Relaxed surfaces of Te5Mg9As4Zn2 (R-3m)

Miller indices refer to the conventional cell with roughly a = 4.2 Å, c = 91.5 Å. A slab's termination, or an adsorbate's site, needn't be the most stable one. Unless it was free, the lattice is the bulk crystal's, which may come from another functional.

A (01-15) slab (24 As, 54 Mg, 30 Te and 12 Zn atoms), relaxed in r2SCAN+rVV10:
120
Lattice="8.3199 0 0 2.08 31.0938 0 0 0 24.9244" pbc="T T F"
Te 2.078 1.61 7.099
Te 6.239 1.621 7.101
Te 4.16 22.222 7.497
Te 8.319 22.226 7.492
Mg 4.199 9.409 7.747
Mg 8.28 9.406 7.756
Mg 6.242 13.347 7.94
Mg 2.08 30.95 8.141
Mg 6.239 30.952 8.142
As 4.179 11.918 8.163
As 8.302 11.913 8.165
As 6.237 8.11 8.524
As 2.082 8.244 8.492
Mg 2.078 20.437 8.512
Mg 6.241 20.447 8.498
Mg 4.161 2.864 8.684
Mg 8.317 2.861 8.686
Te 4.16 28.889 8.763
Te 8.32 28.906 8.773
As 4.141 18.657 9.136
As 8.337 18.663 9.117
Mg 2.078 23.456 9.083
Mg 6.241 23.456 9.084
Zn 6.238 10.833 9.216
Zn 2.082 11.025 9.158
Zn 4.113 16.189 9.231
Zn 8.364 16.197 9.201
Mg 4.153 6.588 9.608
Mg 8.325 6.568 9.581
As 2.07 14.954 9.771
As 6.247 15.071 9.798
Mg 2.08 27.169 9.862
Mg 6.24 27.169 9.862
Te 2.086 4.577 10.012
Te 6.234 4.55 10.053
Mg 6.244 17.732 10.241
Mg 2.073 17.672 10.297
Te 4.161 25.178 10.435
Te 8.318 25.183 10.424
Mg 4.07 12.989 10.697
Mg 8.406 12.99 10.692
Te 4.154 0.967 10.868
Te 8.326 0.966 10.866
Mg 2.065 8.744 11.038
Mg 6.253 8.709 11.08
Te 2.077 21.582 11.275
Te 6.242 21.562 11.273
Mg 4.16 30.108 11.429
Mg 8.32 30.12 11.446
As 2.068 11.274 11.719
As 6.252 11.278 11.729
Mg 4.152 19.607 11.919
Mg 8.326 19.602 11.908
As 4.147 7.61 12.111
As 8.333 7.554 12.073
Zn 2.095 15.387 12.223
Mg 2.081 2.452 12.291
Mg 6.239 2.461 12.278
Zn 6.228 15.332 12.327
Te 2.08 28.311 12.462
Te 6.24 28.311 12.462
Zn 4.172 10.196 12.598
Mg 4.161 23.068 12.647
Mg 8.318 23.076 12.634
Zn 8.305 10.141 12.702
As 6.253 17.919 12.814
As 2.067 17.975 12.851
Mg 2.074 5.926 13.017
Mg 6.248 5.921 13.006
As 4.147 14.25 13.195
As 8.332 14.254 13.205
Mg 4.16 26.502 13.478
Mg 8.32 26.515 13.496
Te 8.323 3.947 13.65
Te 4.158 3.966 13.652
Mg 4.147 16.819 13.844
Mg 8.334 16.785 13.886
Te 2.074 24.563 14.059
Te 6.246 24.562 14.057
Mg 1.994 12.538 14.232
Mg 6.33 12.54 14.228
Te 2.081 0.345 14.5
Te 6.239 0.35 14.49
Mg 8.327 7.857 14.627
Mg 4.156 7.796 14.684
Te 4.166 20.979 14.871
Te 8.313 20.952 14.912
As 4.153 10.457 15.127
Mg 2.08 29.453 15.062
Mg 6.24 29.453 15.062
As 8.33 10.575 15.154
Mg 6.247 18.941 15.316
Mg 2.075 18.96 15.343
Zn 2.036 9.331 15.723
Zn 6.286 9.339 15.693
Zn 4.162 14.695 15.709
Mg 4.158 2.072 15.841
Mg 8.322 2.073 15.841
As 2.063 6.866 15.807
As 6.259 6.871 15.789
Zn 8.318 14.503 15.766
Mg 2.083 22.667 16.239
Mg 6.239 22.664 16.24
Te 4.16 27.717 16.152
Te 8.32 27.733 16.162
Mg 4.159 5.081 16.426
Mg 8.322 5.091 16.413
As 8.318 17.285 16.432
As 4.163 17.419 16.4
As 2.098 13.615 16.76
As 6.22 13.61 16.761
Mg 2.08 25.673 16.783
Mg 6.241 25.671 16.783
Mg 4.158 12.181 16.984
Mg 2.12 16.123 17.168
Mg 6.201 16.119 17.177
Te 2.08 3.303 17.433
Te 6.24 3.307 17.427
Te 4.16 23.907 17.824
Te 8.322 23.918 17.825

A (01-15) slab (12 As, 27 Mg, 15 Te and 6 Zn atoms), relaxed in r2SCAN+rVV10 with the first 27 atoms held:
60
Lattice="4.1599 0 0 2.08 31.0938 0 0 0 27.0997" pbc="T T F"
As 4.16 10.63 11.493
Mg 2.08 29.529 11.541
Mg 2.08 18.949 11.907
As 2.08 6.917 11.986
Mg 4.16 1.806 12.204
Zn 4.16 14.611 12.277
Te 4.16 27.615 12.388
Zn 2.08 9.526 12.5
Mg 2.08 22.331 12.572
As 4.16 17.22 12.79
Mg 4.16 5.188 12.87
Mg 2.08 25.701 13.236
As 2.08 13.507 13.283
Te 2.08 3.254 13.713
Mg 2.08 16.098 13.793
Te 4.16 23.783 14.082
Mg 4.16 11.721 14.156
Te 2.08 30.752 14.23
Mg 2.08 7.344 14.518
Te 2.08 20.187 14.598
As 2.08 9.934 15.028
Mg 4.16 28.834 15.076
Mg 4.16 18.253 15.441
As 4.16 6.221 15.521
Mg 2.08 1.11 15.739
Zn 2.08 13.915 15.812
Te 2.08 26.92 15.923
Te 4.16 1.19 7.268
Te 2.08 21.467 7.479
Mg 4.16 30.53 8.137
Mg 4.16 19.665 8.467
Te 2.08 28.354 8.756
Mg 2.08 2.49 8.961
Mg 4.16 22.754 9.035
As 2.08 17.856 9.106
Zn 2.08 15.359 9.227
Mg 4.16 26.645 9.732
As 4.16 14.127 9.807
Mg 4.16 16.881 10.24
Te 4.16 3.943 10.271
Te 2.08 24.517 10.37
Te 2.08 0.276 10.921
Mg 2.08 12.381 10.867
Mg 4.16 8.048 11.083
Te 4.16 20.865 11.194
Zn 4.16 8.89 16.046
Mg 4.16 21.875 16.128
Mg 2.08 4.481 16.311
As 2.08 16.61 16.431
Mg 4.16 24.908 16.706
As 4.16 12.9 16.9
Mg 2.08 11.2 17.325
Mg 4.16 15.429 17.285
Te 4.16 2.236 17.433
Te 2.08 23.083 17.742
Mg 4.16 6.767 17.985
As 4.16 9.365 18.586
As 2.08 5.674 19.244
Zn 2.08 8.243 19.213
Mg 4.16 4.14 19.314

A (01-18) slab (12 As, 27 Mg, 15 Te and 6 Zn atoms), relaxed in r2SCAN+rVV10 with the first 24 atoms held:
60
Lattice="4.1599 0 0 0 31.9854 0 0 0 25.3145" pbc="T T F"
Mg 2.08 31.889 10.658
Zn 0 4.256 10.769
Zn 2.08 9.334 11.109
Mg 0 13.687 11.221
Te 0 29.874 11.282
Te 2.08 26.243 11.398
As 2.08 11.871 11.908
As 0 8.126 11.988
Mg 0 24.243 12.027
Mg 0 16.975 12.256
Mg 0 1.864 12.534
Mg 2.08 6.254 12.657
Te 2.08 22.247 12.657
Mg 0 10.644 12.781
Mg 0 27.519 13.058
As 0 4.382 13.327
Mg 0 20.251 13.288
As 2.08 0.638 13.407
Te 2.08 18.251 13.917
Te 0 14.62 14.033
Mg 0 30.807 14.094
Zn 2.08 3.174 14.205
Zn 0 8.252 14.545
Mg 2.08 12.605 14.657
Te 0 16.651 7.06
Te 0 27.377 7.842
Mg 2.08 14.729 7.875
Zn 0 10.393 8.147
As 0 12.889 8.307
As 2.08 9.112 8.59
Mg 2.08 25.433 8.639
Mg 2.08 17.736 8.73
Te 0 23.341 9.109
Mg 2.08 2.939 9.173
Mg 2.08 11.794 9.342
Mg 0 7.273 9.478
Mg 2.08 28.38 9.567
As 0 1.63 9.867
As 2.08 5.406 9.856
Mg 2.08 21.475 9.928
Te 0 19.383 10.28
Te 2.08 15.68 10.706
Te 2.08 28.814 14.608
Te 0 25.111 15.034
As 0 10.878 15.448
Mg 2.08 23.018 15.387
As 2.08 7.102 15.458
Mg 2.08 16.113 15.747
Mg 0 5.236 15.836
Mg 2.08 0.715 15.972
Mg 2.08 9.569 16.141
Te 0 21.153 16.205
Mg 2.08 26.758 16.585
As 2.08 3.396 16.724
Mg 2.08 19.061 16.676
As 0 31.605 17.007
Zn 0 2.116 17.167
Mg 2.08 29.765 17.44
Te 0 17.117 17.472
Te 0 27.843 18.255

A (0001) slab (8 As, 18 Mg, 10 Te and 4 Zn atoms), relaxed in r2SCAN+rVV10:
40
Lattice="4.1599 0 0 0 7.2052 0 0 0 44.8286" pbc="T T F"
Mg 0 7.16 7.999
As 2.08 1.24 8.705
As 0 4.783 8.736
Zn 0 2.512 9.604
Zn 2.08 5.876 9.67
Mg 2.08 1.149 11.365
Mg 0 4.861 11.392
As 0 2.407 12.213
As 2.08 6.003 12.369
Mg 2.08 3.607 13.799
Mg 0 7.197 13.837
Te 2.08 1.218 15.542
Te 0 4.788 15.565
Mg 2.08 3.605 17.268
Mg 0 7.203 17.262
Te 0 2.397 18.984
Te 2.08 6.008 18.979
Mg 0 0.001 20.701
Mg 2.08 3.601 20.699
Te 2.08 1.201 22.414
Te 0 4.803 22.414
Mg 0 2.4 24.128
Mg 2.08 6.006 24.129
Te 0 0.004 25.844
Te 2.08 3.599 25.849
Mg 0 2.404 27.566
Mg 2.08 6.002 27.56
Te 2.08 1.184 29.287
Te 0 4.819 29.263
Mg 0 2.41 30.992
Mg 2.08 6 31.03
As 2.08 3.604 32.46
As 0 7.2 32.616
Mg 0 4.746 33.437
Mg 2.08 1.253 33.464
Zn 2.08 3.731 35.159
Zn 0 7.095 35.224
As 2.08 1.161 36.124
As 0 4.824 36.093
Mg 0 2.447 36.83

A (0 1 -1 11) slab (16 As, 36 Mg, 20 Te and 8 Zn atoms), relaxed in r2SCAN+rVV10 with the first 31 atoms held:
80
Lattice="4.1599 0 0 2.08 33.2456 0 0 0 27.9525" pbc="T T F"
Zn 2.08 6.247 11.737
Mg 2.08 18.312 11.727
Te 2.08 12.634 11.886
Te 4.16 16.258 12.146
Mg 2.08 25.565 12.25
Mg 4.16 10.565 12.298
Mg 2.08 31.916 12.382
As 4.16 4.955 12.486
As 2.08 8.688 12.794
Mg 2.08 3.024 12.959
As 4.16 30.606 13.124
As 4.16 1.093 13.431
Mg 4.16 7.378 13.535
Mg 2.08 28.728 13.62
Mg 4.16 13.729 13.668
Te 2.08 23.036 13.772
Te 4.16 26.659 14.032
Mg 4.16 20.982 14.191
Zn 4.16 33.046 14.18
Te 2.08 18.931 14.612
Zn 4.16 4.816 15.043
Mg 4.16 16.881 15.033
Te 4.16 11.203 15.192
Te 2.08 14.826 15.452
Mg 2.08 9.134 15.604
Mg 4.16 24.134 15.556
Mg 4.16 30.484 15.688
As 2.08 3.524 15.792
As 4.16 7.257 16.1
Mg 4.16 1.593 16.265
As 2.08 29.174 16.43
Te 2.08 25.807 7.019
Mg 4.16 23.768 7.692
Te 2.08 21.712 7.886
Te 4.16 13.879 8.375
Mg 4.16 19.61 8.648
Mg 4.16 26.637 8.774
Zn 4.16 7.61 8.928
Te 2.08 17.785 8.851
Mg 2.08 12.045 9.041
Mg 2.08 0.114 9.205
As 2.08 6.261 9.24
As 4.16 10.054 9.301
As 2.08 32.006 9.754
Mg 4.16 4.375 9.86
Mg 2.08 15.192 9.925
As 2.08 2.501 10.14
Mg 2.08 8.915 10.211
Mg 4.16 30.165 10.447
Te 2.08 28.146 10.532
Te 4.16 24.443 10.572
Mg 2.08 22.319 10.679
Zn 4.16 1.247 10.916
Te 4.16 20.427 11.443
As 4.16 32.898 16.679
Mg 2.08 5.863 16.887
Mg 2.08 12.453 16.89
Mg 4.16 27.345 17.011
Mg 2.08 19.594 17.309
Te 2.08 25.303 17.306
Te 4.16 21.606 17.36
Zn 2.08 31.567 17.485
Mg 2.08 15.682 18.113
Te 4.16 17.584 18.108
Zn 2.08 3.177 18.248
Mg 4.16 7.365 18.785
Te 2.08 9.597 18.828
Te 4.16 13.648 18.899
Mg 2.08 28.968 19
As 4.16 2.038 19.13
Mg 2.08 23.061 19.06
Mg 2.08 0.106 19.289
As 2.08 5.796 19.545
Mg 4.16 11.134 19.561
Mg 4.16 4.379 20.036
As 4.16 27.815 19.974
As 2.08 31.572 20.018
Mg 2.08 25.916 20.194
Zn 4.16 30.242 20.353
Te 4.16 23.958 20.859

A (0 1 -1 26) slab (20 As, 45 Mg, 25 Te and 10 Zn atoms), relaxed in r2SCAN+rVV10 with the first 26 atoms held:
100
Lattice="4.1599 0 0 0 43.6535 0 0 0 25.9453" pbc="T T F"
Mg 0 22.52 10.842
As 2.08 34.408 10.981
Te 2.08 24.58 11.232
Te 0 13.769 12.196
As 0 3.941 12.447
Mg 2.08 2.448 12.637
Mg 0 10.852 12.647
Mg 2.08 15.829 12.586
Mg 2.08 5.866 12.699
As 0 37.747 12.679
Te 0 27.835 12.845
Zn 2.08 36.267 12.883
Te 0 17.886 12.973
Mg 2.08 39.713 12.973
Te 0 7.937 13.1
Zn 2.08 43.159 13.063
Mg 2.08 29.906 13.246
Mg 0 24.921 13.299
Mg 2.08 33.325 13.308
As 0 41.679 13.267
Mg 2.08 19.943 13.36
As 0 31.832 13.498
Te 0 22.003 13.75
Te 2.08 11.192 14.713
As 2.08 1.364 14.965
Mg 0 13.252 15.104
Te 0 18.881 7.09
As 0 9.338 7.297
Mg 2.08 7.924 7.438
As 0 42.722 7.648
Mg 2.08 20.727 7.688
Te 0 32.801 7.664
Mg 2.08 11.08 7.763
Te 0 23 7.842
Te 0 13.296 7.866
Mg 0 16.138 7.891
Mg 2.08 0.903 8.174
As 0 3.002 8.214
Zn 2.08 41.613 8.211
Mg 2.08 34.637 8.277
As 0 36.785 8.274
Mg 2.08 38.207 8.301
Zn 2.08 4.307 8.367
Mg 2.08 24.945 8.409
Te 0 27.209 8.5
Mg 0 30.063 8.523
As 2.08 6.48 9.644
Te 2.08 16.429 9.742
Mg 0 8.593 9.923
Mg 2.08 13.479 10.041
Mg 0 18.564 10.007
Mg 0 5.059 10.12
As 2.08 40.102 10.134
Zn 0 38.736 10.334
Te 2.08 30.417 10.368
Mg 0 42.323 10.391
Te 2.08 20.513 10.538
Zn 0 2.091 10.565
Te 2.08 10.57 10.633
Mg 0 32.58 10.6
Mg 2.08 27.459 10.682
Mg 0 35.923 10.722
As 2.08 0.592 10.832
As 2.08 35.18 15.114
Mg 0 43.503 15.223
Mg 0 3.192 15.345
Mg 2.08 8.314 15.263
Te 2.08 25.202 15.312
Te 2.08 15.26 15.408
Zn 0 33.682 15.38
Te 2.08 5.355 15.578
Mg 0 37.103 15.554
Zn 0 40.69 15.611
Mg 0 30.714 15.825
As 2.08 39.324 15.811
Mg 0 17.208 15.938
Mg 2.08 22.294 15.904
Mg 0 27.179 16.022
Te 2.08 19.343 16.203
As 2.08 29.293 16.301
Mg 0 5.709 17.422
Te 0 8.564 17.445
Mg 2.08 10.827 17.536
Zn 2.08 31.466 17.579
Mg 2.08 41.219 17.644
Mg 2.08 1.135 17.668
As 0 32.771 17.731
Zn 2.08 37.813 17.734
As 0 42.641 17.671
Mg 2.08 34.87 17.772
Te 0 12.772 18.103
Mg 0 19.634 18.054
Te 0 22.476 18.079
Mg 2.08 24.693 18.182
Te 0 2.971 18.281
Mg 2.08 15.045 18.257
As 0 36.704 18.297
Mg 2.08 27.848 18.507
As 0 26.435 18.648
Te 0 16.891 18.856
